Relaxed structures from a DFT study of these cases:
- an O vacancy near the interface of amorphous Al2O3 on amorphous InGa3Zn2O8
- an O vacancy with added N near the interface of amorphous Al2O3 on amorphous InGa3Zn2O8

They can include metastable forms and reference structures, such as a clean host or a free molecule. Learned potentials proposed many of the starting structures, and made any amorphous part.

A periodic cell (Al52Ga30In10NO157Zn20, net moment 1 μB), relaxed in r2SCAN:
270
Lattice="11 0 0 0 11 0 0 0 25.3497" pbc="T T T"
Ga 8.415 4.054 0.176
In 2.485 3.928 0.341
O 7.78 9.388 0.282
O 0.081 10.078 0.427
O 5.622 7.104 0.647
Zn 7.463 0.324 0.733
Zn 3.559 0.746 0.692
Ga 5.549 5.157 0.969
Ga 3.568 7.279 0.975
Ga 9.522 9.138 0.986
O 9.038 5.6 1.115
O 5.781 3.175 1.18
O 3.696 5.397 1.19
O 1.661 7.715 1.165
In 0.043 6.359 1.484
O 8.897 2.961 1.575
Zn 10.835 3.099 1.58
O 0.276 1.249 1.671
O 2.998 2.359 1.671
Zn 1.458 9.608 1.679
O 3.279 10.151 1.708
O 6.178 0.358 2.21
O 8.903 10.644 2.184
O 0.828 4.562 2.313
O 9.816 7.895 2.473
Ga 5.995 2.11 2.624
O 3.985 7.837 2.743
O 6.017 5.507 2.802
Zn 8.326 6.461 2.788
Ga 10.315 0.476 3.042
O 7.231 8.028 3.1
Zn 8.621 3.707 3.289
Ga 2.798 2.067 3.436
Ga 5.63 7.281 3.372
Ga 3.845 9.924 3.422
O 0.401 9.945 3.535
In 7.256 10.045 3.496
O 0.907 6.788 3.815
O 7.252 2.453 3.936
O 4.623 2.599 3.867
Zn 4.734 4.615 3.892
Ga 10.734 8.223 4.032
O 2.899 0.413 4.138
Ga 1.266 4.854 4.087
Zn 2.778 7.185 4.224
O 9.98 1.875 4.263
O 8.698 5.271 4.312
O 5.386 9.794 4.42
O 1.735 2.991 4.581
O 3.083 5.275 4.668
O 2.912 8.945 4.986
O 8.584 10.687 4.998
Zn 1.591 10.427 5.082
Ga 8.299 1.535 5.205
O 5.138 7.244 5.179
Ga 5.456 2.492 5.565
O 5.878 4.298 5.619
O 10.113 8.082 5.72
Zn 10.696 2.929 5.83
O 0.504 4.742 5.819
Ga 4.553 8.873 5.964
O 6.626 1.201 6.132
In 7.79 5.003 6.224
Zn 4.776 5.883 6.421
O 8.746 2.894 6.482
In 2.416 3.888 6.548
Zn 10.741 6.351 6.626
In 9.101 9.616 6.734
O 0.597 10.347 6.686
O 4.024 2.459 6.75
O 4.492 10.462 7.002
O 7.078 9.199 7.258
O 0.935 2.487 7.436
Ga 6.271 10.836 7.353
O 9.166 5.78 7.492
O 1.32 7.081 7.503
Zn 1.541 0.63 7.748
O 6.297 6.031 7.654
O 3.619 5.112 7.756
O 4.197 8.06 7.781
Ga 0.852 8.788 7.75
O 8.889 0.303 8.077
Ga 4.441 1.934 8.46
In 8.027 2.224 8.463
O 10.123 8.924 8.515
O 6.114 1.159 8.708
Zn 2.877 6.735 8.711
Ga 3.846 9.789 8.691
In 6.173 7.839 8.787
O 3.136 0.765 8.915
Ga 5.44 4.846 8.942
O 2.019 9.542 8.917
O 7.119 4.006 9.062
Ga 0.358 2.748 9.217
Zn 8.773 5.138 9.253
O 9.635 3.232 9.52
O 0.252 0.896 9.735
O 4.507 3.31 9.67
O 5.454 9.691 9.664
O 1.626 3.959 9.806
Ga 9.611 10.923 9.776
Ga 9.514 7.921 9.933
O 4.861 6.312 9.966
O 7.791 7.324 9.982
Zn 1.898 0.051 10.377
O 10.082 6.239 10.357
Zn 6.3 0.225 10.565
O 8.21 0.978 10.563
O 2.135 6.942 10.633
Ga 3.085 3.351 10.826
O 9.811 9.479 11.013
In 0.773 5.417 11.155
O 2.989 9.821 11.335
O 2.462 1.767 11.546
In 9.139 2.563 11.649
Zn 7.861 6.297 11.734
Ga 4.444 6.369 11.768
Ga 2.216 8.302 11.914
O 10.997 3.518 11.965
O 3.529 4.68 12.046
O 5.326 1.019 12.055
O 8.238 4.447 12.144
O 6.098 6.883 12.412
Zn 3.682 0.175 12.531
O 10.306 1.082 12.836
Ga 1.087 1.558 12.818
Ga 9.869 9.095 12.856
O 3.516 7.474 12.987
O 8.527 7.814 12.971
O 0.653 8.324 13.009
O 0.627 5.636 13.277
Ga 6.195 1.851 13.405
O 1.978 0.072 13.517
Ga 6.764 8.224 13.537
O 8.04 2.101 13.623
O 6.001 3.665 13.655
Al 0.065 4.042 13.678
Zn 4.125 4.125 13.764
Al 7.84 4.071 13.828
O 6.601 10.021 13.772
O 1.303 2.856 14.079
Al 0.728 7.044 14.276
O 9.736 10.012 14.442
Ga 9.465 0.93 14.591
O 9.567 4.011 14.598
O 7.527 5.585 14.788
Al 3.774 7.489 14.832
O 4.239 5.69 15.015
O 5.54 1.343 15.115
O 5.807 7.597 15.088
O 3.402 9.297 15.087
Al 2.038 10.467 15.149
O 2.12 6.768 15.262
O 10.371 7.267 15.341
Al 6.513 10.828 15.31
O 3.326 3.413 15.5
Al 5.911 5.769 15.619
Al 8.809 6.473 15.728
O 8.104 0.35 15.918
O 10.579 1.886 15.893
Al 1.478 2.492 15.851
Al 2.589 5.108 15.878
O 2.336 0.949 16.046
Al 9.99 8.984 15.951
O 0.715 9.651 16.047
O 0.887 4.26 16.145
O 8.31 8.198 16.085
Al 4.829 2.676 16.167
Al 9.895 3.555 16.402
O 5.873 4.1 16.472
O 5.789 9.791 16.512
Al 6.639 8.198 16.729
Al 4.12 9.362 16.73
O 8.18 2.844 16.941
O 9.064 5.163 16.928
O 4.12 7.643 16.981
O 6.757 6.351 17.171
Al 7.401 4.389 17.351
Al 8.071 1.189 17.487
O 2.728 5.298 17.618
O 2.958 10.184 17.643
O 4.399 1.922 17.663
O 1.632 2.507 17.822
Al 1.212 9.607 17.782
Al 2.771 1.007 17.931
Al 2.969 6.973 18.131
O 10.283 9.096 18.112
Al 1.273 4.328 18.225
O 1.493 7.93 18.209
O 6.638 0.59 18.333
O 10.387 3.439 18.251
O 9.466 0.803 18.509
O 6.957 8.517 18.455
O 0.984 0.184 18.618
Al 0.029 1.791 18.598
O 0.21 5.705 18.606
Al 7.354 6.815 18.918
Al 10.85 7.414 18.942
Al 9.56 5.03 18.987
O 7.62 4.731 19.076
O 9.092 6.84 19.095
Al 5.23 1.512 19.205
Al 6.487 10.032 19.377
Al 9.582 10.232 19.365
O 4.83 9.327 19.614
O 3.501 0.898 19.677
O 3.587 6.798 19.75
O 1.972 4.234 20.011
O 6.087 2.85 20.118
O 6.069 6.397 20.062
O 8.073 10.073 20.223
O 0.568 1.866 20.323
Al 1.099 0.111 20.505
Al 6.238 4.654 20.488
O 5.795 0.403 20.627
Al 5.028 7.801 20.595
O 2.211 9.697 20.56
Al 3.063 5.455 20.742
O 0.301 7.465 20.656
Al 3.891 10.42 20.691
O 9.831 4.718 20.755
O 10.56 10.274 20.802
Al 1.429 3.055 21.235
O 4.471 4.532 21.305
Al 6.635 1.748 21.476
Al 0.201 5.809 21.507
Al 1.869 8.115 21.497
O 6.384 8.537 21.564
O 3.738 8.233 21.843
O 1.982 6.253 21.879
Al 7.721 9.537 21.875
O 8.338 2.222 21.961
O 7.294 4.799 21.99
Al 8.884 3.975 22.072
O 2.79 2.428 22.234
O 1.159 0.276 22.308
O 0.611 4.081 22.37
O 3.999 10.917 22.513
Al 4.232 3.383 22.636
Al 10.8 10.079 22.635
O 9.215 9.064 22.719
O 5.72 2.435 22.832
O 7.176 0.033 22.856
O 10.222 6.119 22.967
Al 2.577 0.839 23.074
O 0.961 8.652 23.062
O 5.158 6.313 23.249
Al 6.725 5.726 23.398
Al 4.375 7.821 23.401
Al 8.498 1.24 23.472
Al 9.388 7.517 23.578
Al 5.447 10.754 23.551
O 10.069 0.526 23.859
O 9.309 3.906 23.864
Al 0.036 4.515 23.962
O 7.703 7.094 23.994
O 5.47 9.08 24.121
O 4.133 3.509 24.395
Al 1.26 7.596 24.591
O 3.078 7.72 24.557
O 2.074 0.772 24.733
O 7.579 1.867 24.843
Al 5.779 2.573 24.75
O 6.726 4.584 24.817
O 5.151 0.848 24.902
O 1.052 5.698 24.89
O 0.59 3.112 25.054
N 10.346 7.828 25.119
Al 6.679 8.159 25.053
Al 0.36 0.809 25.238

A periodic cell (Al52Ga30In10NO157Zn20, charge +3, net moment 2 μB), relaxed in r2SCAN:
270
Lattice="11 0 0 0 11 0 0 0 25.3497" pbc="T T T"
Ga 8.463 3.845 0.173
O 7.621 9.272 0.228
O 10.579 9.294 0.254
In 2.565 3.93 0.48
Zn 7.236 0.24 0.719
Zn 3.545 0.655 0.675
Ga 5.633 5.223 1.023
O 6.115 7.051 0.972
Ga 3.153 7.273 1.049
O 9.087 5.427 1.065
O 5.753 3.242 1.215
O 3.764 5.488 1.189
O 1.42 7.705 1.438
O 0.156 0.759 1.452
In 0.022 6.192 1.502
O 9.075 2.795 1.559
O 3.065 10.036 1.562
O 2.897 2.251 1.674
Zn 1.193 9.665 1.669
Zn 10.998 2.772 1.752
Ga 8.382 8.815 1.811
O 5.945 0.378 2.207
O 0.933 4.375 2.262
O 8.581 10.627 2.275
O 9.582 7.59 2.501
Ga 5.926 2.139 2.631
O 3.939 7.843 2.649
Zn 8.207 6.003 2.785
O 6.134 5.515 2.915
Ga 10.113 0.308 3.03
Ga 5.658 7.361 3.159
O 7.177 8.381 3.185
Zn 8.794 3.44 3.332
Ga 3.618 9.812 3.302
Ga 2.8 2.009 3.483
O 0.171 9.77 3.457
O 0.802 6.601 3.783
In 6.931 10.404 3.846
O 7.294 2.283 3.862
O 4.589 2.578 3.902
O 2.631 0.295 3.966
Zn 4.83 4.647 4.03
Ga 10.613 8.014 4.019
O 10.019 1.842 4.14
Ga 1.272 4.738 4.1
Zn 2.737 7.088 4.195
O 8.749 5.034 4.349
O 5.08 9.852 4.404
O 1.71 2.91 4.611
O 3.077 5.21 4.617
O 2.727 8.855 4.917
O 5.051 7.27 5.014
Zn 1.394 10.33 5.021
O 8.676 10.697 4.988
Ga 8.321 1.509 5.259
Ga 5.415 2.406 5.613
O 5.921 4.186 5.669
O 10.056 7.986 5.717
Zn 10.747 2.85 5.863
O 0.532 4.675 5.85
Ga 4.38 8.863 5.915
O 6.558 1.006 5.966
In 7.807 4.915 6.294
Zn 4.8 5.999 6.384
O 8.793 2.792 6.5
In 2.418 3.871 6.607
Zn 10.764 6.293 6.654
O 0.506 10.299 6.667
O 3.981 2.408 6.761
In 9.126 9.586 6.75
O 4.422 10.445 6.976
O 7.081 9.183 7.17
Ga 6.207 10.769 7.389
O 0.954 2.426 7.461
O 9.215 5.681 7.509
O 1.367 7.044 7.451
O 6.321 6.066 7.578
O 3.69 5.117 7.702
O 4.179 8.044 7.731
Ga 0.842 8.729 7.733
Zn 1.518 0.546 7.771
O 8.896 0.258 8.12
Ga 4.433 1.938 8.484
In 8.062 2.192 8.525
O 10.129 8.823 8.485
O 6.129 1.19 8.626
Zn 2.9 6.715 8.697
In 6.2 7.847 8.729
Ga 3.817 9.796 8.684
O 1.98 9.597 8.845
O 3.153 0.757 8.943
O 7.136 4.02 8.91
Ga 5.448 4.859 8.87
Ga 0.376 2.747 9.236
Zn 8.792 5.131 9.289
O 9.649 3.234 9.541
O 5.506 9.745 9.53
O 4.531 3.337 9.655
O 0.251 0.908 9.776
O 1.645 3.987 9.771
Ga 9.612 10.943 9.825
O 4.882 6.332 9.913
Ga 9.507 7.917 9.942
O 7.783 7.324 9.962
Zn 1.906 0.097 10.398
O 10.059 6.241 10.409
Zn 6.312 0.243 10.537
O 8.204 1.016 10.573
O 2.118 6.98 10.572
Ga 3.106 3.394 10.809
O 9.811 9.486 11.006
In 0.792 5.445 11.142
O 3.034 9.834 11.26
O 2.485 1.816 11.539
In 9.163 2.59 11.673
Zn 7.889 6.321 11.735
Ga 4.494 6.394 11.723
Ga 2.224 8.33 11.857
O 5.356 1.047 12.017
O 0.023 3.554 11.957
O 3.552 4.729 12.016
O 8.234 4.463 12.139
O 6.123 6.914 12.405
Zn 3.715 0.2 12.48
O 10.337 1.123 12.85
Ga 1.119 1.608 12.817
O 3.535 7.506 12.919
Ga 9.893 9.115 12.856
O 8.554 7.831 12.977
O 0.687 8.366 12.987
O 0.674 5.677 13.27
Ga 6.215 1.881 13.375
O 2.026 0.105 13.476
Ga 6.793 8.258 13.527
O 8.059 2.144 13.628
O 6.001 3.69 13.668
Al 0.08 4.094 13.662
Zn 4.129 4.177 13.739
Al 7.841 4.104 13.829
O 6.619 10.053 13.756
O 1.305 2.904 14.085
Al 0.769 7.09 14.263
O 9.751 10.046 14.436
Ga 9.494 0.965 14.592
O 9.589 4.077 14.603
Al 3.799 7.528 14.728
O 7.534 5.62 14.793
O 4.258 5.743 14.999
O 5.559 1.376 15.086
O 5.805 7.647 15.083
O 3.435 9.311 15.076
Al 2.08 10.508 15.107
O 2.165 6.834 15.261
O 10.408 7.304 15.326
Al 6.536 10.869 15.287
O 3.341 3.472 15.493
Al 5.922 5.825 15.619
Al 8.845 6.508 15.685
Al 1.514 2.558 15.84
O 8.124 0.402 15.906
O 10.598 1.944 15.933
Al 2.641 5.18 15.892
Al 10.014 9.014 15.937
O 2.349 0.996 16.022
O 0.756 9.69 15.999
Al 4.866 2.733 16.111
O 8.326 8.22 16.061
O 0.929 4.325 16.176
Al 9.898 3.613 16.4
O 5.884 4.161 16.473
O 5.826 9.848 16.517
Al 6.656 8.241 16.715
Al 4.16 9.381 16.706
O 8.192 2.916 16.95
O 9.073 5.23 16.941
O 4.216 7.701 17.12
O 6.767 6.401 17.188
Al 7.407 4.467 17.342
Al 8.111 1.253 17.455
O 4.438 1.98 17.612
O 3.024 10.239 17.629
O 2.762 5.359 17.655
Al 1.267 9.661 17.709
O 1.675 2.575 17.829
Al 2.816 1.066 17.871
O 10.29 9.119 18.047
Al 1.258 4.396 18.151
Al 2.994 7.035 18.174
O 1.52 8.001 18.192
O 6.679 0.68 18.335
O 10.399 3.49 18.265
O 7.022 8.592 18.441
O 9.488 0.832 18.493
Al 0.053 1.83 18.531
O 0.191 5.755 18.535
O 1.029 0.229 18.553
Al 7.375 6.886 18.906
Al 10.886 7.454 18.899
Al 9.565 5.094 18.975
Al 5.262 1.614 19.148
O 7.631 4.803 19.092
O 9.116 6.907 19.171
Al 6.554 10.118 19.309
Al 9.592 10.242 19.303
O 3.544 1.007 19.641
O 4.952 9.382 19.724
O 3.4 6.947 19.9
O 6.024 6.47 20.033
O 6.041 2.962 20.124
O 1.881 4.412 20.138
O 8.098 10.116 20.241
O 0.596 1.889 20.271
Al 1.168 0.141 20.402
Al 6.263 4.742 20.468
O 2.365 9.785 20.511
O 5.82 0.505 20.622
O 0.523 7.337 20.582
Al 5.118 7.889 20.697
O 10.668 10.198 20.676
Al 4.013 10.587 20.651
O 9.826 4.794 20.808
Al 3.07 5.528 20.864
Al 1.445 3.05 21.215
Al 2.04 8.174 21.274
Al 6.607 1.858 21.459
O 4.499 4.685 21.466
Al 0.282 5.734 21.457
O 6.468 8.47 21.742
O 3.806 8.156 21.936
Al 7.759 9.557 21.881
O 8.322 2.201 21.985
Al 8.872 3.932 22.042
O 7.299 4.82 21.983
O 1.175 0.308 22.22
O 2.811 2.432 22.212
O 2.048 6.227 22.174
O 0.602 4.031 22.388
Al 10.914 10.027 22.479
O 4.056 10.936 22.499
Al 4.223 3.395 22.667
O 9.306 9.101 22.666
O 5.721 2.475 22.853
O 1.07 8.638 22.859
O 7.193 10.97 22.944
Al 2.604 0.81 23.014
O 10.631 6.366 23.077
Al 8.486 1.17 23.494
Al 6.855 5.679 23.464
Al 9.476 7.592 23.535
Al 4.304 7.88 23.547
Al 5.457 10.754 23.597
Al 1.391 6.997 23.725
O 9.339 4.005 23.809
O 5.452 6.611 23.78
O 10.111 0.529 23.853
Al 0.089 4.303 24.016
O 7.916 7.01 23.984
O 5.324 9.132 24.279
O 4.11 3.537 24.418
O 2.924 7.532 24.561
O 2.065 0.672 24.658
Al 5.793 2.644 24.768
O 6.775 4.482 24.808
O 5.185 0.89 24.93
O 7.613 1.89 24.866
O 1.109 5.497 24.911
Al 6.585 7.965 24.892
Al 0.39 1.101 25.021
O 0.567 2.914 25.071
N 10.429 8.176 25.107

A periodic cell (Al52Ga30In10NO157Zn20, charge +4, net moment 1 μB), relaxed in r2SCAN:
270
Lattice="11 0 0 0 11 0 0 0 25.3497" pbc="T T T"
Ga 8.473 3.775 0.001
O 9.708 5.228 0.108
N 0.355 7.919 0.167
O 7.487 9.147 0.296
In 2.463 3.794 0.391
Zn 7.116 0.089 0.556
Zn 3.658 0.697 0.625
O 5.736 7.001 0.872
Ga 3.775 7.124 0.904
Ga 5.59 4.972 0.991
O 0.959 8.563 1.088
O 5.735 3.066 1.16
O 3.748 5.286 1.252
O 0.056 0.807 1.468
In 0.044 5.94 1.478
Ga 8.758 8.671 1.513
O 3.263 10.074 1.568
O 2.915 2.198 1.677
O 8.757 3.305 1.744
Zn 1.42 10.436 1.752
Zn 10.564 2.726 2.133
O 6.124 0.308 2.223
O 8.75 10.386 2.227
O 0.808 4.208 2.383
O 9.759 7.426 2.481
Ga 6.012 2.056 2.62
O 3.991 7.775 2.633
O 6.159 5.329 2.812
Ga 5.748 7.194 3.115
O 7.336 8.143 3.143
Ga 10.084 0.16 3.219
Zn 7.993 4.235 3.228
Ga 3.762 9.764 3.298
O 1.112 6.642 3.437
Ga 2.849 1.991 3.479
O 0.388 9.84 3.51
In 7.103 10.197 3.714
Ga 10.989 8.056 3.808
O 2.736 0.253 3.932
O 4.642 2.502 3.873
O 7.272 2.505 3.877
O 10.108 1.845 4.031
Zn 4.836 4.538 3.975
Ga 1.369 4.694 4.076
Zn 2.948 7.029 4.214
Zn 8.524 7.077 4.264
O 5.25 9.747 4.372
O 3.139 5.147 4.646
O 1.793 2.857 4.671
O 8.555 5.282 4.668
O 2.855 8.823 4.9
O 8.797 10.763 4.869
O 5.134 7.175 4.969
Ga 8.379 1.637 5.083
Zn 1.594 10.351 5.113
O 9.97 7.94 5.359
Ga 5.476 2.387 5.589
O 5.907 4.186 5.675
Zn 10.8 2.86 5.81
O 0.562 4.707 5.764
O 6.678 1.027 5.9
Ga 4.506 8.809 5.908
Zn 4.842 5.89 6.343
O 8.886 2.762 6.465
In 2.466 3.813 6.613
In 7.766 4.826 6.581
O 0.525 10.226 6.638
Zn 10.799 6.256 6.693
In 9.258 9.626 6.688
O 4.054 2.375 6.758
O 4.516 10.43 6.913
O 7.19 9.19 7.073
O 1.46 7.029 7.316
Ga 6.301 10.776 7.276
O 0.975 2.426 7.458
O 9.28 5.726 7.603
O 6.3 6.101 7.603
O 3.712 5.088 7.707
O 4.226 8.052 7.709
Ga 0.937 8.68 7.75
Zn 1.46 0.521 7.847
O 9.028 0.208 8.134
O 10.175 8.62 8.323
Ga 4.518 1.923 8.477
In 8.139 2.125 8.476
O 6.208 1.145 8.579
Ga 3.881 9.828 8.634
O 7.175 3.991 8.683
Zn 2.965 6.701 8.684
In 6.236 7.863 8.743
O 2.032 9.63 8.807
O 3.229 0.746 8.928
Ga 5.451 4.855 8.872
Ga 0.42 2.767 9.251
Zn 8.899 5.098 9.371
O 9.671 3.21 9.528
O 5.543 9.728 9.523
O 0.331 0.908 9.747
O 4.606 3.313 9.671
O 1.701 3.989 9.767
O 4.896 6.321 9.919
O 7.824 7.307 9.939
Ga 9.55 7.886 9.872
Ga 9.667 10.981 9.879
Zn 2.02 0.157 10.434
Zn 6.33 0.229 10.534
O 10.116 6.253 10.457
O 2.14 7.011 10.53
O 8.232 1.023 10.557
Ga 3.156 3.381 10.815
O 9.882 9.458 10.927
In 0.866 5.453 11.163
O 3.074 9.831 11.275
O 2.506 1.823 11.555
In 9.175 2.602 11.689
Ga 4.499 6.404 11.738
Zn 7.898 6.361 11.743
O 0.022 3.584 11.936
Ga 2.239 8.337 11.856
O 5.363 1.033 12.007
O 3.549 4.739 12.01
O 8.207 4.475 12.088
O 6.123 6.952 12.385
Zn 3.766 0.133 12.563
O 10.352 1.12 12.812
Ga 1.143 1.585 12.841
Ga 9.91 9.112 12.808
O 3.523 7.5 12.935
O 8.534 7.881 12.938
O 0.688 8.36 12.965
O 0.711 5.672 13.273
Ga 6.208 1.889 13.368
O 2.042 0.089 13.504
Ga 6.775 8.284 13.533
O 8.059 2.149 13.603
O 5.995 3.702 13.627
Al 0.079 4.1 13.655
Al 7.827 4.133 13.799
Zn 4.119 4.191 13.751
O 6.571 10.075 13.762
O 1.296 2.905 14.078
Al 0.767 7.092 14.258
O 9.741 10.061 14.378
Ga 9.474 0.977 14.575
O 9.57 4.097 14.569
O 7.516 5.646 14.765
Al 3.783 7.539 14.767
O 4.245 5.751 15.007
O 5.542 1.396 15.076
O 5.796 7.659 15.084
O 3.406 9.321 15.099
Al 2.046 10.508 15.157
O 2.143 6.842 15.277
O 10.373 7.318 15.275
Al 6.505 10.882 15.303
O 3.32 3.484 15.49
Al 5.911 5.834 15.622
Al 8.822 6.518 15.688
Al 1.47 2.568 15.846
O 8.111 0.395 15.903
O 10.563 1.96 15.889
Al 2.616 5.184 15.901
Al 9.984 9.028 15.868
O 2.294 1.012 16.041
O 0.695 9.704 16.041
Al 4.837 2.742 16.116
O 8.315 8.243 16.064
O 0.893 4.329 16.167
Al 9.873 3.622 16.387
O 5.874 4.164 16.463
O 5.787 9.857 16.525
Al 6.635 8.255 16.719
Al 4.12 9.389 16.743
O 8.177 2.912 16.935
O 9.05 5.233 16.924
O 4.18 7.695 17.102
O 6.761 6.409 17.184
Al 7.395 4.458 17.346
Al 8.095 1.252 17.461
O 4.391 1.972 17.598
O 2.953 10.25 17.628
O 2.729 5.353 17.663
Al 1.196 9.666 17.778
Al 2.757 1.076 17.894
O 1.631 2.596 17.856
Al 1.221 4.415 18.163
Al 2.982 7.026 18.196
O 1.519 8.005 18.247
O 10.307 9.133 18.167
O 6.652 0.686 18.335
O 10.366 3.51 18.27
O 6.985 8.594 18.443
O 9.463 0.855 18.522
O 0.17 5.781 18.534
O 0.989 0.264 18.62
Al 0.022 1.866 18.605
Al 7.363 6.898 18.911
Al 9.556 5.11 18.993
Al 10.873 7.468 18.954
Al 5.21 1.604 19.128
O 7.615 4.784 19.095
O 9.094 6.905 19.189
Al 6.51 10.118 19.318
Al 9.569 10.273 19.363
O 3.509 1.009 19.639
O 4.88 9.388 19.671
O 3.488 6.89 19.886
O 5.965 2.962 20.101
O 6.051 6.488 20.069
O 1.815 4.481 20.239
O 8.056 10.097 20.245
O 0.552 1.955 20.349
Al 1.099 0.193 20.48
Al 6.222 4.742 20.452
O 5.77 0.477 20.611
Al 5.046 7.89 20.646
O 2.275 9.816 20.551
Al 3.943 10.574 20.638
O 0.481 7.35 20.652
O 9.844 4.795 20.819
O 10.591 10.276 20.778
Al 3.04 5.572 20.936
Al 1.362 3.131 21.334
Al 6.563 1.838 21.396
Al 1.923 8.244 21.396
O 4.476 4.696 21.503
Al 0.275 5.754 21.567
O 6.354 8.559 21.745
O 8.28 2.117 21.812
Al 8.832 3.848 21.917
O 3.733 8.231 21.898
Al 7.742 9.54 21.887
O 7.273 4.776 21.957
O 1.132 0.343 22.295
O 2.767 2.455 22.25
O 2.05 6.339 22.257
O 0.6 4.146 22.539
O 4.01 10.958 22.5
Al 10.839 10.077 22.585
Al 4.213 3.376 22.663
O 9.255 9.061 22.709
O 5.721 2.441 22.83
O 1.024 8.697 22.966
O 7.214 10.966 22.956
Al 2.571 0.837 23.05
O 10.622 6.404 23.217
Al 8.517 1.252 23.422
Al 6.807 5.657 23.41
Al 4.258 7.895 23.476
Al 5.466 10.701 23.488
O 9.283 3.64 23.615
O 5.395 6.601 23.688
Al 9.432 7.616 23.69
O 10.091 0.504 23.882
Al 1.378 7.035 23.887
O 7.839 6.984 24.012
Al 10.875 4.478 24.168
O 5.281 9.117 24.248
O 4.133 3.451 24.429
O 2.047 0.75 24.724
Al 5.813 2.557 24.716
O 2.984 7.57 24.669
O 6.75 4.489 24.803
Al 6.485 7.913 24.84
O 5.285 0.788 24.901
O 7.653 1.882 24.865
Al 0.341 1.222 25.033
O 1.297 5.464 24.98
O 0.448 2.979 25.141
O 10.046 8.398 25.266
